Relaxed point defects in LiCu2PS4 (I-42m)

Each is one defect in a periodic cell, named by the atoms that it adds and removes. Nearby atoms may have rearranged, and its site needn't be the most stable one. Unless it was free, the lattice is the bulk crystal's, which may come from another functional.

One S vacancy (Cu12Li6P6S23, charge +2), relaxed in r2SCAN:
47
Lattice="-8.1328 2.7109 -4.8552 -2.7109 8.1328 4.8552 2.7109 8.1328 -4.8552" pbc="T T T"
Cu -5.429 8.165 -7.25
S -1.244 9.555 -6.05
S -6.551 9.698 -6.066
S -4.222 6.633 -6.042
S -6.683 15.012 -6.026
P -5.434 5.454 -4.87
P -0.052 10.809 -4.912
P -5.457 16.213 -4.869
Li -2.744 8.098 -4.756
P -5.46 10.791 -4.696
Li -8.14 13.523 -4.727
S -1.126 6.641 -3.651
S -6.604 6.717 -3.694
S 1.175 9.656 -3.694
S -1.253 12 -3.722
S -4.263 15.003 -3.701
S -6.62 17.428 -3.67
S -4.255 4.322 -3.598
S -4.26 9.62 -3.524
S -6.634 11.987 -3.519
Cu -5.046 2.462 -2.792
Cu -8.405 5.846 -2.826
Cu -0.016 13.489 -2.465
Cu -2.743 16.213 -2.48
Cu -2.621 5.443 -2.445
Cu 0.062 8.146 -2.383
Cu -2.692 10.815 -2.386
Cu -5.435 13.542 -2.378
Cu -5.417 8.08 -2.299
Cu -8.22 10.826 -2.342
S -3.807 6.95 -1.25
S -1.559 3.846 -1.25
S -6.961 9.313 -1.17
S -1.459 9.35 -1.153
S -9.353 12.392 -1.202
S -3.876 12.367 -1.18
S -1.496 14.738 -1.232
Li -0.064 5.415 -0.13
Li -5.315 5.518 -0.035
P -2.673 8.159 0.009
Li -5.399 10.895 0.041
P -2.678 13.57 -0.008
Li -0.019 16.243 -0.029
S -1.513 6.914 1.188
S -3.896 9.297 1.201
S -1.511 12.389 1.22
Cu -2.707 10.848 2.398

One S vacancy (Cu12Li6P6S23, charge -2), loosely relaxed in r2SCAN:
47
Lattice="-8.1328 2.7109 -4.8552 -2.7109 8.1328 4.8552 2.7109 8.1328 -4.8552" pbc="T T T"
S -6.127 11.776 -7.978
Cu -5.481 8.174 -7.222
S -1.371 9.663 -6.128
S -6.694 15.025 -6.134
S -4.18 6.667 -6.05
S -6.635 9.431 -5.728
P -5.415 5.487 -4.898
P -5.295 10.852 -4.9
P -5.509 16.219 -4.903
P -0.086 10.801 -4.807
Li -8.083 13.479 -4.801
Li -2.718 8.195 -4.746
S -1.421 12.159 -3.817
S -4.272 15.016 -3.758
S -4.218 4.302 -3.671
S -6.721 17.435 -3.738
S -6.544 6.652 -3.607
S -1.103 6.702 -3.607
S -6.59 11.994 -3.62
S -4.208 9.645 -3.525
Cu -5.199 2.533 -2.865
Cu -8.226 5.633 -2.668
Cu -2.665 5.485 -2.474
Cu -0.133 13.491 -2.502
Cu -2.836 16.303 -2.457
Cu -5.41 8.18 -2.351
Cu -8.134 10.851 -2.444
Cu -2.664 10.867 -2.411
Cu -5.422 13.529 -2.433
Cu 0.216 8.103 -2.201
S -9.304 12.455 -1.275
S -1.606 3.934 -1.216
S -3.874 6.965 -1.205
S -7.008 9.303 -1.203
S -1.445 9.307 -1.203
S -3.896 12.384 -1.17
S -1.57 14.784 -1.245
Li -5.55 5.437 -0.305
Li -5.441 10.855 -0.05
P -2.707 8.171 -0.002
P -2.72 13.616 0.008
Li -0.151 5.325 0.134
S -3.933 9.347 1.194
S -1.524 12.397 1.173
S -1.599 6.978 1.264
Cu -2.783 10.915 2.431
Li -2.665 8.149 4.697

One S vacancy (Cu12Li6P6S23, charge -1, atomic moments summing to 0.7 μB), loosely relaxed in r2SCAN:
47
Lattice="-8.1328 2.7109 -4.8552 -2.7109 8.1328 4.8552 2.7109 8.1328 -4.8552" pbc="T T T"
Cu -5.462 8.171 -7.24
S -1.298 9.595 -6.083
S -4.213 6.642 -6.046
S -6.684 15.014 -6.048
S -6.603 9.589 -5.905
P -5.421 5.442 -4.893
P -5.29 10.949 -4.925
P -5.466 16.218 -4.876
Li -2.747 8.162 -4.765
P -0.03 10.804 -4.822
Li -8.13 13.478 -4.753
S -4.188 4.28 -3.678
S -1.319 12.098 -3.704
S -4.256 15.012 -3.714
S -6.656 17.432 -3.676
S -6.55 6.631 -3.616
S -1.15 6.661 -3.632
S -4.228 9.67 -3.606
S -6.598 12.003 -3.618
S 1.391 9.476 -3.522
Cu -5.081 2.491 -2.832
Cu -8.293 5.706 -2.705
Cu -0.056 13.504 -2.451
Cu -2.781 16.258 -2.45
Cu -2.671 5.47 -2.433
Cu -5.392 8.187 -2.392
Cu -8.13 10.832 -2.441
Cu -2.704 10.836 -2.409
Cu -5.434 13.526 -2.416
Cu 0.103 8.093 -2.306
S -1.549 3.922 -1.202
S -3.895 6.949 -1.201
S -6.989 9.287 -1.207
S -1.497 9.313 -1.167
S -9.323 12.383 -1.23
S -3.892 12.375 -1.178
S -1.533 14.763 -1.201
Li -5.439 5.429 -0.115
Li -5.414 10.832 -0.064
Li -0.039 5.406 0.039
P -2.713 8.142 0.014
Li -10.819 10.834 -0.037
P -2.714 13.587 0.013
S -1.567 6.94 1.238
S -3.926 9.322 1.207
S -1.524 12.386 1.2
Cu -2.748 10.872 2.432

One P vacancy (Cu12Li6P5S24, charge -5), relaxed in r2SCAN:
47
Lattice="-8.1328 2.7109 -4.8552 -2.7109 8.1328 4.8552 2.7109 8.1328 -4.8552" pbc="T T T"
Li -5.429 10.84 -7.614
Cu -5.515 8.08 -7.313
S -6.745 9.546 -6.169
S -1.143 9.708 -6.084
S -4.123 12.128 -6.146
S -4.287 6.651 -6.017
S -6.604 15.05 -5.981
Li -8.072 8.227 -4.853
Li -2.736 8.186 -4.908
Li -2.799 13.481 -4.874
P -5.448 5.478 -4.802
P -0.039 10.907 -4.807
P -5.354 16.245 -4.811
Li -5.417 10.808 -4.713
Li -8.083 13.508 -4.726
S -4.161 4.271 -3.773
S -1.279 6.613 -3.751
S -6.581 6.732 -3.606
S -4.009 9.443 -3.557
S -1.243 12.077 -3.587
S -4.196 15.007 -3.585
S 1.058 9.771 -3.52
S -6.802 12.136 -3.501
S -6.501 17.345 -3.516
Cu -5.356 2.811 -2.477
Cu -2.73 5.442 -2.423
Cu -8.079 5.473 -2.42
Cu -0.09 8.06 -2.439
Cu -2.716 10.766 -2.351
Cu -5.477 13.504 -2.375
Cu -2.654 16.203 -2.368
Cu -5.307 8.158 -2.295
Cu -0.026 13.557 -2.313
Cu -8.162 10.939 -2.223
S -3.904 12.336 -1.213
S -1.511 3.958 -1.131
S -6.908 9.319 -1.097
S -1.48 9.27 -1.052
S -3.871 6.855 -1.029
S -1.46 14.785 -1.017
S -9.462 12.348 -0.925
P -2.756 13.517 -0.033
P -2.675 8.1 0.126
S -3.895 9.307 1.233
S -1.585 12.284 1.162
S -1.49 6.93 1.356
Cu -2.7 10.802 2.52

One P vacancy (Cu12Li6P5S24, charge -4, atomic moments summing to 0.8 μB), relaxed in r2SCAN:
47
Lattice="-8.1328 2.7109 -4.8552 -2.7109 8.1328 4.8552 2.7109 8.1328 -4.8552" pbc="T T T"
Li -5.422 10.848 -7.67
Cu -5.507 8.07 -7.308
S -6.746 9.548 -6.189
S -4.123 12.132 -6.166
S -1.152 9.703 -6.076
S -4.279 6.655 -6.02
S -6.611 15.037 -5.982
Li -8.081 8.224 -4.868
Li -2.747 8.215 -4.907
Li -2.792 13.476 -4.888
P -5.437 5.462 -4.794
Li -5.426 10.823 -4.801
P -0.044 10.903 -4.805
P -5.37 16.221 -4.801
Li -8.077 13.507 -4.732
S -4.143 4.258 -3.78
S -1.281 6.618 -3.747
S -6.567 6.737 -3.623
S -1.253 12.075 -3.589
S -4.198 14.989 -3.592
S -4.061 9.483 -3.533
S 1.064 9.783 -3.514
S -6.789 12.109 -3.473
S -6.489 17.343 -3.505
Cu -5.345 2.817 -2.479
Cu -2.729 5.437 -2.421
Cu -8.065 5.494 -2.428
Cu -0.093 8.076 -2.441
Cu -2.663 16.198 -2.366
Cu -5.297 8.17 -2.277
Cu -2.733 10.742 -2.325
Cu -5.497 13.48 -2.342
Cu -0.026 13.555 -2.318
Cu -8.138 10.939 -2.192
S -3.889 12.346 -1.189
S -1.52 3.953 -1.128
S -6.912 9.297 -1.082
S -1.469 9.276 -1.055
S -3.871 6.856 -1.038
S -1.447 14.796 -1.013
S -9.458 12.345 -0.929
P -2.736 13.54 -0.017
P -2.685 8.104 0.129
S -3.905 9.307 1.228
S -1.589 12.282 1.173
S -1.491 6.937 1.347
Cu -2.715 10.795 2.527

One interstitial S atom (Cu12Li6P6S25, charge -2), loosely relaxed in r2SCAN:
49
Lattice="-8.1328 2.7109 -4.8552 -2.7109 8.1328 4.8552 2.7109 8.1328 -4.8552" pbc="T T T"
Cu -5.134 8.372 -7.223
Cu -5.388 13.515 -7.194
S -6.535 9.692 -6.089
S -6.571 15.127 -6.068
S -4.183 6.701 -5.956
S -1.14 9.632 -5.999
S -4.13 12.088 -5.903
Li -8.034 8.074 -4.99
P -5.431 5.429 -4.885
P 0.092 10.816 -4.78
P -5.41 10.858 -4.832
Li -2.566 8.108 -4.702
Li -2.699 13.516 -4.332
S -4.212 4.207 -3.791
S -6.742 12.028 -3.755
S -1.118 6.486 -3.661
S -6.64 6.568 -3.667
S -6.501 17.698 -3.718
S -4.294 9.612 -3.621
S 1.283 9.582 -3.612
S -4.394 15.175 -3.649
S -1.114 11.825 -3.484
Cu -2.677 5.341 -2.492
Cu -0.008 8.072 -2.457
Cu -8.209 10.776 -2.484
Cu -5.74 13.604 -2.544
Cu -5.393 7.999 -2.396
Cu -0.044 13.551 -2.387
Cu -5.292 2.811 -2.328
Cu -2.834 16.032 -2.238
Cu -2.971 10.715 -2.131
S -3.699 12.833 -2.019
S -6.883 9.353 -1.278
S -9.323 12.402 -1.3
S -3.979 6.656 -1.209
S -1.625 9.112 -1.211
S -1.489 3.868 -1.146
S -1.442 14.718 -1.063
Li -5.523 11.412 -0.783
Li -0.164 10.85 -0.166
P -2.793 7.856 0.015
P -8.134 8.268 -0.046
P -2.719 13.245 -0.008
S -3.604 11.368 0.508
S -1.451 6.724 1.114
S -1.043 12.568 1.236
S -3.963 8.809 1.274
Cu -2.411 11.218 2.446
Li -2.695 8.167 4.758

One interstitial S atom (Cu12Li6P6S25, charge -1, atomic moments summing to 0.8 μB), loosely relaxed in r2SCAN:
49
Lattice="-8.1328 2.7109 -4.8552 -2.7109 8.1328 4.8552 2.7109 8.1328 -4.8552" pbc="T T T"
Cu -5.239 8.232 -7.271
Cu -5.372 13.518 -7.201
S -6.516 9.68 -6.09
S -6.546 15.129 -6.06
S -1.143 9.601 -6.001
S -4.184 6.693 -5.939
S -4.133 12.079 -5.909
P -5.444 5.459 -4.837
P 0.085 10.798 -4.808
P -5.394 10.853 -4.826
Li -2.588 8.129 -4.669
Li -2.663 13.507 -4.415
S -4.263 4.251 -3.694
S -1.121 6.478 -3.66
S -6.652 6.622 -3.654
S -6.71 12.032 -3.726
S -4.328 15.199 -3.668
S -6.55 17.626 -3.682
S -4.273 9.64 -3.583
S 1.29 9.594 -3.624
S -1.087 11.85 -3.526
Cu -5.718 13.687 -2.586
Cu 0.029 8.064 -2.472
Cu -8.162 10.766 -2.463
Cu -2.685 5.374 -2.432
Cu -5.375 8.028 -2.368
Cu -0.014 13.54 -2.393
Cu -5.333 2.745 -2.327
Cu -2.755 16.052 -2.255
S -3.658 12.917 -2.047
Cu -3.127 10.73 -1.918
S -9.285 12.399 -1.265
S -1.482 3.81 -1.225
S -1.572 9.141 -1.211
S -6.858 9.374 -1.222
S -3.948 6.742 -1.125
S -1.392 14.711 -1.03
Li -5.812 11.593 -0.833
Li 0.096 5.336 -0.215
Li -0.044 10.851 -0.179
Li -10.795 10.892 -0.06
P -2.747 13.29 -0.064
P -8.124 8.272 -0.038
P -2.668 7.891 0.05
S -3.759 11.404 0.285
S -1.376 6.702 1.12
S -1.201 12.427 1.234
S -3.761 8.867 1.438
Cu -2.612 10.863 2.196

One interstitial S atom (Cu12Li6P6S25, charge -3, atomic moments summing to 0.7 μB), loosely relaxed in r2SCAN:
49
Lattice="-8.1328 2.7109 -4.8552 -2.7109 8.1328 4.8552 2.7109 8.1328 -4.8552" pbc="T T T"
Cu -5.269 8.152 -7.284
Cu -2.633 10.868 -7.164
Cu -5.346 13.534 -7.196
S -6.497 9.695 -6.152
S -6.53 15.144 -6.054
S -1.126 9.622 -5.981
S -4.151 6.655 -5.925
S -4.119 12.088 -5.901
P -5.445 5.442 -4.816
P -5.401 10.846 -4.837
Li -2.555 8.116 -4.654
Li -2.626 13.48 -4.369
S -6.743 12.046 -3.779
S -6.654 6.657 -3.666
S -4.293 15.22 -3.673
S -6.559 17.605 -3.655
S -4.285 4.272 -3.641
S -1.114 6.507 -3.639
S -4.28 9.633 -3.595
S 1.34 9.596 -3.633
S -1.01 11.86 -3.503
Cu -5.671 13.682 -2.616
Cu 0.017 8.111 -2.493
Cu -8.152 10.777 -2.467
Cu -2.684 5.427 -2.427
Cu -5.36 8.04 -2.343
S -3.615 12.837 -2.259
Cu -2.759 16.081 -2.224
Cu -3.335 10.64 -1.714
S -1.47 3.831 -1.218
S -1.628 9.164 -1.248
S -6.851 9.403 -1.207
S -9.276 12.393 -1.23
S -3.954 6.739 -1.088
S -1.35 14.766 -1.047
Li -5.897 11.698 -0.933
Li 0.154 5.329 -0.307
Li -0.098 10.849 -0.26
Li -10.779 10.866 -0.073
P -2.803 13.19 -0.11
P -8.108 8.283 -0.021
P -2.583 2.696 0.064
P -2.644 7.893 0.085
S -4.047 11.436 0.336
S -1.284 6.677 1.058
S -1.2 12.3 1.23
S -3.644 8.814 1.511
Cu -2.689 10.876 2.256
Cu -2.673 5.468 2.473

One interstitial P atom (Cu12Li6P7S24, charge +3), loosely relaxed in r2SCAN:
49
Lattice="-8.1328 2.7109 -4.8552 -2.7109 8.1328 4.8552 2.7109 8.1328 -4.8552" pbc="T T T"
Cu -5.413 8.157 -7.351
S -4.222 6.674 -6.11
S -6.475 9.716 -6.1
S -6.557 15.146 -6.066
S -4.109 12.104 -6.021
S -1.473 9.491 -5.319
P -5.49 5.519 -4.998
Li -8.071 13.611 -4.883
Li -8.076 2.799 -4.774
P -5.369 10.913 -4.844
P -0.063 10.823 -4.494
Li -3.2 7.647 -4.185
S -4.248 4.355 -3.817
S -6.655 6.71 -3.78
S -6.599 12.092 -3.696
S -4.241 15.071 -3.675
S -6.578 17.453 -3.655
S -1.093 6.578 -3.551
S -4.246 9.757 -3.571
S 1.29 9.758 -3.476
S -1.108 12.179 -3.458
Cu -5.522 2.874 -2.672
Cu -2.673 5.357 -2.468
Cu -5.434 8.133 -2.459
Cu -8.108 10.858 -2.498
P -3.521 1.827 -2.355
Cu -7.97 5.521 -2.357
Cu 0.1 8.135 -2.403
Cu -2.68 10.894 -2.372
Cu -5.437 13.577 -2.447
S -1.98 3.381 -1.552
S -3.836 6.926 -1.32
S -1.428 9.352 -1.26
S -9.347 12.367 -1.276
S -3.841 12.479 -1.255
S -6.892 9.382 -1.212
S -1.457 14.883 -1.122
Li 0.078 5.49 -0.279
Li -5.327 10.93 -0.194
P -2.573 8.088 -0.142
Li -5.331 5.484 0.002
P -8.073 8.189 -0.045
P -2.663 13.6 0.003
S -3.761 9.287 1.03
S -1.415 6.902 1.067
S -1.494 12.371 1.171
Cu -5.229 7.959 2.134
Cu -2.687 10.84 2.356
Cu -2.617 5.622 2.515

One interstitial P atom (Cu12Li6P7S24, charge +2, atomic moments summing to 0.7 μB), loosely relaxed in r2SCAN:
49
Lattice="-8.1328 2.7109 -4.8552 -2.7109 8.1328 4.8552 2.7109 8.1328 -4.8552" pbc="T T T"
Cu -5.408 8.135 -7.366
S -4.189 6.719 -6.101
S -6.452 9.716 -6.11
S -6.535 15.136 -6.096
S -4.053 12.076 -6.015
S -1.5 9.517 -5.146
P -5.464 5.541 -5.018
P -5.351 10.92 -4.853
Li -8.077 13.615 -4.932
Li -8.073 2.835 -4.844
P -0.052 10.809 -4.437
Li -3.17 7.662 -4.139
S -4.276 4.356 -3.841
S -6.665 6.713 -3.808
S -6.594 12.116 -3.728
S -4.244 15.065 -3.714
S -6.629 17.46 -3.73
S -1.083 6.538 -3.511
S 1.343 9.746 -3.464
S -4.289 9.765 -3.533
S -1.075 12.198 -3.408
Cu -5.501 2.813 -2.722
Cu -2.7 5.315 -2.464
Cu -5.467 8.111 -2.455
Cu -8.092 10.872 -2.521
Cu -5.441 13.592 -2.454
Cu 0.118 8.127 -2.405
Cu -2.695 10.923 -2.382
Cu -7.918 5.502 -2.34
P -3.552 1.784 -2.222
S -2.004 3.365 -1.521
S -3.835 6.923 -1.338
S -1.433 9.346 -1.297
S -9.324 12.404 -1.322
S -6.898 9.391 -1.22
S -3.864 12.479 -1.242
S -1.482 14.886 -1.124
Li 0.079 5.514 -0.301
P -2.579 8.102 -0.153
Li -5.352 10.924 -0.163
P -8.085 8.191 -0.058
Li -5.302 5.477 0.019
P -2.666 13.593 0.008
S -3.779 9.269 1.005
S -1.411 6.912 1.053
S -1.495 12.35 1.162
Cu -5.27 7.978 2.146
Cu -2.733 10.828 2.342
Cu -2.596 5.647 2.533

S in place of one Li atom (Cu12Li5P6S25, charge +1), loosely relaxed in r2SCAN:
48
Lattice="-8.1328 2.7109 -4.8552 -2.7109 8.1328 4.8552 2.7109 8.1328 -4.8552" pbc="T T T"
Cu -5.45 8.16 -7.352
Cu -2.734 10.848 -7.269
Cu -5.449 13.537 -7.295
S -4.223 6.627 -6.11
S -6.645 9.637 -6.086
S -1.183 9.662 -6.103
S -4.266 12.028 -6.063
S -6.608 15.073 -6.09
S -7.649 3.211 -4.878
Li -2.684 8.153 -4.89
P -5.454 10.829 -4.884
P -0.067 10.88 -4.876
P -5.388 16.198 -4.873
P -5.316 5.551 -4.766
S -1.226 6.579 -3.684
S -4.257 9.643 -3.701
S -6.635 12.039 -3.68
S -4.239 4.262 -3.62
S -6.606 6.638 -3.629
S 1.093 9.709 -3.63
S -1.233 12.043 -3.639
S -4.213 15.027 -3.649
S -6.535 17.375 -3.626
Cu -0.027 8.117 -2.467
Cu -8.123 10.777 -2.501
Cu -2.678 5.421 -2.397
Cu -5.41 8.174 -2.4
Cu -2.757 10.83 -2.446
Cu -5.391 13.511 -2.433
Cu -0.059 13.557 -2.397
Cu -2.706 16.184 -2.389
S -9.268 12.409 -1.273
S -1.506 3.898 -1.175
S -3.911 6.929 -1.212
S -6.936 9.334 -1.17
S -1.538 9.311 -1.22
S -3.978 12.267 -1.176
S -1.556 14.687 -1.12
Li -0.014 10.849 -0.058
Li -5.43 5.4 -0.043
Li -0.008 5.441 0.005
P -2.72 8.115 -0.012
P -2.77 13.497 -0.029
Li -5.438 10.797 0.093
S -1.556 6.912 1.195
S -3.911 9.261 1.221
S -1.548 12.327 1.189
Cu -2.767 10.831 2.371

S in place of one Li atom (Cu12Li5P6S25, charge -1), loosely relaxed in r2SCAN:
48
Lattice="-8.1328 2.7109 -4.8552 -2.7109 8.1328 4.8552 2.7109 8.1328 -4.8552" pbc="T T T"
Cu -5.345 8.128 -7.417
S -1.274 9.662 -6.164
S -6.473 14.959 -6.203
S -4.081 6.69 -6.139
S -6.551 9.612 -6.111
S -4.106 11.972 -6.038
P -5.296 5.478 -4.987
Li -8.127 8.142 -4.855
Li -2.644 8.148 -4.851
P -5.361 10.823 -4.91
P -0.266 10.934 -4.878
Li -8.073 13.614 -4.878
S -6.664 17.443 -3.921
S -6.444 6.704 -3.776
S -4.228 4.249 -3.701
S -1.245 6.53 -3.656
S -4.184 9.644 -3.683
S -6.568 11.999 -3.722
S -1.387 12.172 -3.68
S -4.215 15.058 -3.681
S 0.639 9.794 -3.363
Cu -7.719 5.253 -2.666
Cu -5.49 2.624 -2.629
Cu -8.032 10.757 -2.486
Cu -5.371 13.494 -2.483
Cu -2.724 5.339 -2.392
Cu -5.308 8.136 -2.43
Cu -2.719 10.834 -2.384
Cu -2.718 16.174 -2.364
Cu -0.15 7.924 -2.288
Cu -0.022 13.473 -2.341
S -9.11 12.407 -1.348
S -3.862 6.923 -1.186
S -6.853 9.281 -1.222
S -3.967 12.274 -1.156
S -1.565 3.853 -1.111
S -1.548 9.311 -1.094
S -1.541 14.676 -1.123
Li -5.498 5.518 -0.106
P -8.112 8.084 -0.08
P -2.735 13.489 -0.006
P -2.732 8.108 0.086
Li -5.447 10.78 0.084
S -0.364 1.107 0.547
S -1.566 12.318 1.229
S -1.541 6.903 1.256
S -3.923 9.273 1.284
Cu -2.728 10.793 2.492

S in place of one Li atom (Cu12Li5P6S25, charge -3), loosely relaxed in r2SCAN:
48
Lattice="-8.1328 2.7109 -4.8552 -2.7109 8.1328 4.8552 2.7109 8.1328 -4.8552" pbc="T T T"
Cu -5.336 8.17 -7.439
S -4.036 6.805 -6.104
S -6.534 9.655 -6.116
S -1.303 9.686 -6.102
S -4.122 11.998 -6.057
S -6.518 14.949 -6.035
P -5.293 5.501 -5.109
P -5.347 10.814 -4.877
P -0.234 11.005 -4.901
Li -2.912 13.55 -4.806
Li -2.633 8.219 -4.73
Li -8.026 13.769 -4.527
S -4.235 4.231 -3.862
S -6.547 6.659 -3.904
S -6.608 17.489 -3.881
S -1.325 12.202 -3.691
S -1.244 6.653 -3.574
S -4.165 9.664 -3.596
S -6.518 11.956 -3.648
S -4.227 15.097 -3.617
S 0.829 9.84 -3.458
Cu -7.701 5.048 -2.881
Cu -5.436 2.706 -2.618
Cu -2.812 5.395 -2.489
Cu -5.355 8.03 -2.496
Cu -8.095 10.61 -2.511
Cu -5.375 13.532 -2.441
Cu -2.715 16.275 -2.363
Cu -2.681 10.875 -2.322
Cu 0.014 13.467 -2.254
Cu -0.161 8.075 -2.186
S -8.932 12.582 -1.733
S -1.601 3.83 -1.274
S -4.173 6.635 -1.207
S -6.84 9.249 -1.223
S -1.095 9.839 -1.151
S -1.605 14.664 -1.183
S -3.974 12.327 -1.107
Li -0.072 5.449 -0.134
P -2.71 7.998 -0.136
P -8.105 8.089 -0.051
Li -5.359 10.714 0.061
P -2.747 13.558 0.057
S -0.32 0.952 0.282
S -1.551 6.762 1.238
S -3.917 9.203 1.195
S -1.664 12.435 1.344
Cu -3.079 10.068 3.092

S in place of one Cu atom (Cu11Li6P6S25, charge +1), loosely relaxed in r2SCAN:
48
Lattice="-8.1328 2.7109 -4.8552 -2.7109 8.1328 4.8552 2.7109 8.1328 -4.8552" pbc="T T T"
Cu -5.421 8.136 -7.266
S -6.399 13.748 -6.452
S -4.189 6.628 -6.078
S -1.153 9.631 -6.083
S -6.617 9.613 -6.045
S -4.189 11.922 -6.043
S -7.022 15.465 -5.741
P -5.384 5.426 -4.886
Li -2.68 8.117 -4.86
P -5.358 10.762 -4.858
Li -2.752 13.509 -4.897
Li -7.996 2.791 -4.84
Li -8.03 8.024 -4.818
S -4.139 4.192 -3.766
S -1.173 6.595 -3.664
S 1.169 9.627 -3.737
S -1.189 12.008 -3.685
S -4.249 15.113 -3.713
S -6.586 6.45 -3.631
S -4.224 9.553 -3.63
S -6.503 11.971 -3.613
S -6.546 17.557 -3.531
Cu -2.696 5.396 -2.479
Cu -5.408 8.001 -2.479
Cu 0.061 8.116 -2.511
Cu -8.105 10.841 -2.477
Cu -2.705 10.793 -2.461
Cu -5.404 13.588 -2.453
Cu -5.297 2.812 -2.397
S -6.893 9.322 -1.267
S -1.509 9.263 -1.256
S -9.268 12.365 -1.273
S -3.816 12.412 -1.296
S -1.484 3.899 -1.229
S -3.9 6.86 -1.209
S -1.502 14.862 -1.161
P -2.695 2.729 -0.06
P -2.704 8.09 -0.064
Li -5.31 10.864 -0.145
P -2.679 13.575 -0.024
P -8.045 8.343 0.08
Li -0.049 10.585 0.084
S -1.485 6.928 1.143
S -3.872 9.309 1.127
S -1.515 12.37 1.175
Cu -2.87 5.552 2.29
Cu -5.397 8.14 2.346
Cu -2.689 10.822 2.387

Li in place of one S atom (Cu12Li7P6S23, charge +1), relaxed in r2SCAN:
48
Lattice="-8.1328 2.7109 -4.8552 -2.7109 8.1328 4.8552 2.7109 8.1328 -4.8552" pbc="T T T"
Cu -5.47 8.118 -7.249
Li -3.635 12.619 -6.471
S -4.276 6.574 -6.026
S -1.267 9.571 -6.013
S -6.585 9.665 -6.048
S -6.718 14.968 -5.992
P -5.305 10.958 -4.954
P -5.472 5.372 -4.883
P -0.047 10.828 -4.888
P -5.461 16.204 -4.886
Li -2.809 8.083 -4.759
Li -8.089 8.184 -4.85
Li -8.175 13.46 -4.681
S -1.197 6.613 -3.658
S -4.256 9.647 -3.67
S 1.121 9.603 -3.696
S -1.266 11.975 -3.689
S -4.31 14.999 -3.675
S -6.667 17.388 -3.681
S -4.268 4.249 -3.574
S -6.592 6.552 -3.55
S -6.608 11.979 -3.645
Cu -5.03 2.352 -2.84
Cu -8.495 5.805 -2.823
Cu -8.136 10.802 -2.467
Cu -2.807 16.281 -2.456
Cu -2.679 5.442 -2.408
Cu 0.006 8.09 -2.381
Cu -5.41 8.178 -2.418
Cu -2.762 10.784 -2.42
Cu -5.478 13.492 -2.411
Cu 0.002 13.451 -2.433
S -1.571 14.697 -1.257
S -1.546 3.875 -1.201
S -3.901 6.949 -1.201
S -7.001 9.267 -1.22
S -1.503 9.331 -1.168
S -9.359 12.307 -1.21
S -3.931 12.329 -1.207
Li -0.06 16.201 -0.061
P -2.704 8.146 -0.01
Li -5.446 10.817 -0.041
P -2.757 13.52 -0.002
Li -4.717 6.129 0.887
S -1.574 6.916 1.213
S -3.937 9.301 1.197
S -1.565 12.36 1.215
Cu -2.737 10.811 2.425

Li in place of one S atom (Cu12Li7P6S23, charge +3), relaxed in r2SCAN:
48
Lattice="-8.1328 2.7109 -4.8552 -2.7109 8.1328 4.8552 2.7109 8.1328 -4.8552" pbc="T T T"
Cu -5.452 8.1 -7.255
S -1.336 9.528 -6.063
S -6.534 9.696 -6.126
S -4.246 6.568 -6.049
S -6.685 14.903 -6.03
P -0.113 10.788 -4.958
P -5.514 5.439 -4.899
P -5.46 16.145 -4.907
Li -2.801 8.047 -4.758
P -5.483 10.769 -4.708
Li -8.173 13.48 -4.691
S -6.676 6.748 -3.758
S -1.343 11.997 -3.8
S -4.261 14.889 -3.772
S -1.155 6.613 -3.671
S 1.106 9.638 -3.742
S -6.648 17.321 -3.708
S -4.428 4.345 -3.474
S -4.275 9.597 -3.549
S -6.675 11.933 -3.52
Cu -5.102 2.38 -2.853
Cu -8.481 5.855 -2.93
Cu -2.646 5.414 -2.485
Cu 0.04 8.119 -2.406
Cu -8.257 10.762 -2.351
Cu -2.721 10.802 -2.406
Cu 0.018 13.366 -2.441
Cu -5.456 13.486 -2.394
Cu -2.849 16.219 -2.446
Cu -5.45 8.06 -2.338
S -1.614 3.797 -1.307
S -3.832 6.933 -1.269
S -1.536 14.675 -1.268
Li -5.866 4.999 -1.185
S -6.976 9.28 -1.169
S -1.473 9.34 -1.183
S -9.401 12.337 -1.212
S -3.928 12.306 -1.166
Li -0.12 5.45 -0.271
P -2.677 8.16 -0.023
P -2.724 13.512 -0.016
Li -0.063 16.183 -0.036
Li -5.454 10.907 0.144
Li -4.521 6.274 0.977
S -1.553 6.867 1.157
S -3.937 9.236 1.193
S -1.554 12.348 1.219
Cu -2.741 10.788 2.379

Li in place of one S atom (Cu12Li7P6S23, charge -1), loosely relaxed in r2SCAN:
48
Lattice="-8.1328 2.7109 -4.8552 -2.7109 8.1328 4.8552 2.7109 8.1328 -4.8552" pbc="T T T"
S -4.38 10.259 -7.845
Cu -5.478 8.423 -7.088
Li -4.252 12.177 -6.538
S -1.193 9.583 -6.212
S -4.3 6.713 -6.142
S -6.647 14.744 -6.073
S -6.882 9.618 -5.729
P -5.35 5.389 -4.949
Li -2.805 8.209 -4.925
P -5.51 10.92 -4.788
P -5.559 16.101 -4.771
Li -8.128 13.493 -4.602
Li -8.126 8.062 -4.49
S -3.969 4.253 -3.88
S 1.134 9.53 -3.817
S -1.269 11.881 -3.765
S -4.18 14.84 -3.771
S -1.164 6.69 -3.746
S -4.3 9.612 -3.62
S -6.466 6.394 -3.474
S -6.684 11.959 -3.399
Cu -8.467 5.732 -2.986
Cu -4.981 2.584 -2.934
Cu -2.598 5.452 -2.467
Cu -5.44 8.111 -2.388
Cu 0.029 8.104 -2.375
Cu -2.759 10.756 -2.42
Cu 0.017 13.245 -2.426
Cu -5.437 13.562 -2.39
Cu -8.224 10.695 -2.322
S -1.461 14.674 -1.296
S -1.486 3.912 -1.181
S -3.817 6.948 -1.243
S -7.055 9.13 -1.206
S -9.336 12.39 -1.245
S -3.848 12.368 -1.219
S -1.452 9.368 -1.138
Li -5.429 10.697 -0.337
P -2.738 2.638 -0.133
P -2.676 8.156 -0.017
P -2.679 13.569 -0.02
Li -4.667 5.997 0.737
S -3.923 9.344 1.138
S -1.66 6.914 1.29
S -1.479 12.504 1.264
Cu -5.442 8.043 2.312
Cu -2.701 10.89 2.349
Li -2.654 8.087 4.752
